Relaxed structures: F-43m AlAs(110) on Fdd2 Ag2O3(110)

4 cells of AlAs(110) on 3 of Ag2O3(110), with [1-10] along [1-10]; the film is strained by +3.7% and −4.2% in the plane and +1.0% along its normal. The learned potential PET-MAD placed the film on the substrate, for up to three pairs of terminations. DFT then relaxed up to 6 Å on each side of the interface, with the rest of the substrate held and the rest of the film rigid, and the same atoms of each slab alone.

The interface (72 Ag, 36 Al, 36 As and 108 O atoms), relaxed in r2SCAN+rVV10:
252
Lattice="0 8.3094 0 -10.8627 0 0 0 0 56" pbc="T T F"
O -7.563 2.692 6.952
O -3.942 2.692 6.952
O -0.321 2.692 6.952
Ag -9.347 2.508 7.664
Ag -5.726 2.508 7.664
Ag -2.105 2.508 7.664
O -9.507 4.848 8.258
O -5.886 4.848 8.258
O -2.265 4.848 8.258
O -8.676 0.571 8.438
O -5.055 0.571 8.438
O -1.435 0.571 8.438
Ag -9.266 6.896 8.504
Ag -5.645 6.896 8.504
Ag -2.024 6.896 8.504
O -10.402 2.494 9.586
O -6.781 2.494 9.586
O -3.16 2.494 9.586
Ag -7.269 4.428 9.641
Ag -3.648 4.428 9.641
Ag -0.027 4.428 9.641
O -7.597 6.417 9.769
O -3.976 6.417 9.769
O -0.355 6.417 9.769
Ag -8.182 1.221 10.288
Ag -4.561 1.221 10.288
Ag -0.94 1.221 10.288
O -9.418 8.162 10.999
O -5.798 8.162 10.999
O -2.177 8.162 10.999
O -8.553 4.089 11.101
O -4.932 4.089 11.101
O -1.311 4.089 11.101
Ag -8.136 6.855 11.703
Ag -4.516 6.855 11.703
Ag -0.895 6.855 11.703
O -7.659 1.684 12.235
O -4.038 1.684 12.235
O -0.417 1.684 12.235
Ag -10.858 3.645 12.482
Ag -7.238 3.645 12.482
Ag -3.617 3.645 12.482
O -10.371 5.615 12.532
O -6.75 5.615 12.532
O -3.129 5.615 12.532
Ag -9.048 1.153 13.642
Ag -5.427 1.153 13.642
Ag -1.806 1.153 13.642
O -8.561 7.492 13.592
O -4.94 7.492 13.592
O -1.319 7.492 13.592
O -9.466 3.11 13.872
O -5.845 3.11 13.872
O -2.224 3.11 13.872
Ag -9.953 6.242 14.4
Ag -6.332 6.242 14.4
Ag -2.712 6.242 14.4
O -10.3 0.748 15.095
O -6.679 0.748 15.095
O -3.058 0.748 15.095
O -7.585 4.902 15.095
O -3.964 4.902 15.095
O -0.343 4.902 15.095
Ag -9.953 3.563 15.789
Ag -6.332 3.563 15.789
Ag -2.712 3.563 15.789
O -9.466 6.694 16.318
O -5.845 6.694 16.318
O -2.224 6.694 16.318
Ag -9.048 0.343 16.548
Ag -5.427 0.343 16.548
Ag -1.806 0.343 16.548
O -8.561 2.312 16.598
O -4.94 2.312 16.598
O -1.319 2.312 16.598
O -10.371 4.189 17.658
O -6.75 4.189 17.658
O -3.129 4.189 17.658
Ag -10.858 6.159 17.708
Ag -7.238 6.159 17.708
Ag -3.617 6.159 17.708
O -7.655 8.117 17.938
O -4.035 8.117 17.938
O -0.414 8.117 17.938
Ag -8.143 2.939 18.467
Ag -4.522 2.939 18.467
Ag -0.901 2.939 18.467
O -9.395 1.599 19.161
O -5.774 1.599 19.161
O -2.153 1.599 19.161
O -8.49 5.754 19.161
O -4.869 5.754 19.161
O -1.248 5.754 19.161
Ag -8.143 0.26 19.856
Ag -4.522 0.26 19.856
Ag -0.901 0.26 19.856
O -7.655 3.391 20.384
O -4.035 3.391 20.384
O -0.414 3.391 20.384
Ag -10.858 5.349 20.615
Ag -7.238 5.349 20.615
Ag -3.617 5.349 20.615
O -10.371 7.319 20.664
O -6.75 7.319 20.664
O -3.129 7.319 20.664
O -8.561 0.887 21.725
O -4.94 0.887 21.725
O -1.319 0.887 21.725
Ag -9.048 2.856 21.774
Ag -5.427 2.856 21.774
Ag -1.806 2.856 21.774
O -9.466 4.814 22.005
O -5.845 4.814 22.005
O -2.224 4.814 22.005
Ag -9.953 7.945 22.533
Ag -6.332 7.945 22.533
Ag -2.712 7.945 22.533
O -10.3 2.451 23.228
O -6.679 2.451 23.228
O -3.058 2.451 23.228
O -7.585 6.606 23.228
O -3.964 6.606 23.228
O -0.343 6.606 23.228
Ag -9.953 5.266 23.922
Ag -6.332 5.266 23.922
Ag -2.712 5.266 23.922
O -9.466 0.088 24.451
O -5.845 0.088 24.451
O -2.224 0.088 24.451
Ag -9.048 2.046 24.681
Ag -5.427 2.046 24.681
Ag -1.806 2.046 24.681
O -8.561 4.016 24.731
O -4.94 4.016 24.731
O -1.319 4.016 24.731
O -10.448 5.913 25.795
O -6.73 5.922 25.783
O -3.175 5.857 25.806
Ag -3.612 7.843 25.8
Ag -7.277 7.887 25.806
Ag -0.015 7.897 25.827
O -3.993 1.535 26.032
O -0.398 1.546 26.074
O -7.722 1.55 26.133
Ag -8.151 4.744 26.596
Ag -1.01 4.713 26.632
Ag -4.485 4.513 26.671
O -1.381 7.588 27.206
O -9.45 3.434 27.332
O -8.519 7.495 27.251
O -4.919 7.58 27.274
O -2.151 3.292 27.464
Ag -5.264 1.277 27.561
O -5.751 3.225 27.563
Ag -0.757 1.959 28.036
Ag -8.201 2.089 28.061
O -7.761 5.362 28.534
O -1.017 5.34 28.593
O -4.121 4.846 28.719
Ag -7.273 7.276 28.749
O -10.338 0.667 28.814
Ag -3.497 6.846 28.828
Ag -0.364 7.188 28.815
O -6.769 0.917 28.871
Ag -9.876 4.697 29.299
O -3.733 0.587 29.416
Ag -2.615 3.734 29.507
Ag -6.12 4.115 29.504
O -8.348 3.006 29.922
O -0.959 2.58 29.967
O -6.064 7.197 30.414
Al -4.92 0.203 30.648
O -10.478 6.879 30.721
Ag -1.948 0.855 30.787
Ag -9.837 0.825 30.937
O -5.481 1.578 31.531
Al -8.851 3.249 31.535
O -3.251 3.69 31.646
O -5.779 4.557 31.72
O -3.548 7.763 31.736
Ag -7.636 7.469 31.974
Al -4.885 3.066 32.059
Al -9.828 6.093 32.062
O -10.208 4.308 32.158
As -7.371 4.925 32.477
As -8.643 1.365 33.087
As -2.805 4.498 33.247
As -3.217 7.024 33.259
Al -0.409 4.151 33.598
As -10.569 6.379 34.445
As -10.637 1.895 34.462
As -5.166 2.592 34.538
Al -6.679 0.698 34.585
Al -1.295 8.206 34.64
Al -6.476 4.649 34.722
As -5.263 6.877 34.654
As -2.404 4.57 36.459
As -7.991 0.318 36.608
As -2.579 0.41 36.632
Al -9.367 2.35 36.589
Al -3.836 2.595 36.591
As -8.03 4.478 36.588
Al -9.334 6.552 36.565
Al -3.821 6.59 36.678
Al -6.614 0.366 38.608
Al -1.183 0.366 38.608
As -10.709 2.444 38.608
As -5.278 2.444 38.608
Al -6.614 4.521 38.608
Al -1.183 4.521 38.608
As -10.709 6.598 38.608
As -5.278 6.598 38.608
As -7.993 0.366 40.631
As -2.562 0.366 40.631
Al -9.33 2.444 40.631
Al -3.898 2.444 40.631
As -7.993 4.521 40.631
As -2.562 4.521 40.631
Al -9.33 6.598 40.631
Al -3.898 6.598 40.631
Al -6.614 0.366 42.655
Al -1.183 0.366 42.655
As -10.709 2.444 42.654
As -5.278 2.444 42.654
Al -6.614 4.521 42.655
Al -1.183 4.521 42.655
As -10.709 6.598 42.654
As -5.278 6.598 42.654
As -7.965 0.368 44.698
As -2.534 0.368 44.698
Al -9.313 2.446 44.654
Al -3.882 2.446 44.654
As -7.965 4.523 44.698
As -2.534 4.523 44.698
Al -9.313 6.601 44.654
Al -3.882 6.601 44.654
As -10.713 2.442 46.675
As -5.282 2.442 46.675
As -10.713 6.596 46.675
As -5.282 6.596 46.675
Al -6.625 0.364 46.79
Al -1.194 0.364 46.79
Al -6.625 4.519 46.79
Al -1.194 4.519 46.79
Al -8.904 2.448 48.282
Al -3.473 2.448 48.282
Al -8.904 6.603 48.282
Al -3.473 6.603 48.282
As -7.8 0.366 48.942
As -2.368 0.366 48.942
As -7.8 4.521 48.942
As -2.368 4.521 48.942

The strained slab of F-43m AlAs(110) alone (36 Al and 36 As atoms), relaxed in r2SCAN+rVV10:
72
Lattice="0 8.3094 0 -10.8627 0 0 0 0 30.24" pbc="T T F"
As -7.803 0.546 6.798
As -2.372 0.546 6.798
As -7.803 4.701 6.798
As -2.372 4.701 6.798
Al -8.912 2.624 7.457
Al -3.481 2.623 7.458
Al -8.912 6.778 7.457
Al -3.48 6.778 7.458
Al -6.629 0.546 8.959
Al -1.198 0.546 8.96
Al -6.629 4.7 8.959
Al -1.198 4.7 8.96
As -10.714 2.623 9.067
As -5.283 2.623 9.067
As -10.714 6.778 9.067
As -5.282 6.778 9.067
As -7.966 0.544 11.049
As -2.535 0.544 11.049
As -7.966 4.699 11.049
As -2.535 4.699 11.049
Al -9.315 2.622 11.094
Al -3.884 2.622 11.094
Al -9.315 6.776 11.094
Al -3.884 6.776 11.094
Al -6.613 0.541 13.096
Al -1.182 0.541 13.096
As -10.708 2.619 13.096
As -5.277 2.619 13.096
Al -6.613 4.696 13.096
Al -1.182 4.696 13.096
As -10.708 6.774 13.096
As -5.277 6.774 13.096
As -7.992 0.542 15.119
As -2.561 0.542 15.119
Al -9.329 2.619 15.119
Al -3.897 2.619 15.119
As -7.992 4.697 15.119
As -2.561 4.697 15.119
Al -9.329 6.774 15.119
Al -3.897 6.774 15.119
Al -6.613 0.541 17.143
Al -1.182 0.541 17.143
As -10.708 2.619 17.142
As -5.277 2.619 17.142
Al -6.613 4.696 17.143
Al -1.182 4.696 17.143
As -10.708 6.774 17.142
As -5.277 6.774 17.142
Al -9.312 2.621 19.142
Al -3.881 2.621 19.142
Al -9.312 6.776 19.142
Al -3.881 6.776 19.142
As -7.964 0.544 19.186
As -2.533 0.544 19.186
As -7.964 4.698 19.186
As -2.533 4.698 19.186
As -10.712 2.617 21.163
As -5.281 2.617 21.163
As -10.712 6.772 21.163
As -5.281 6.772 21.163
Al -6.624 0.54 21.278
Al -1.193 0.54 21.278
Al -6.624 4.694 21.278
Al -1.193 4.694 21.278
Al -8.903 2.623 22.77
Al -3.472 2.623 22.77
Al -8.903 6.778 22.77
Al -3.472 6.778 22.77
As -7.799 0.542 23.43
As -2.367 0.542 23.43
As -7.799 4.697 23.43
As -2.367 4.697 23.43
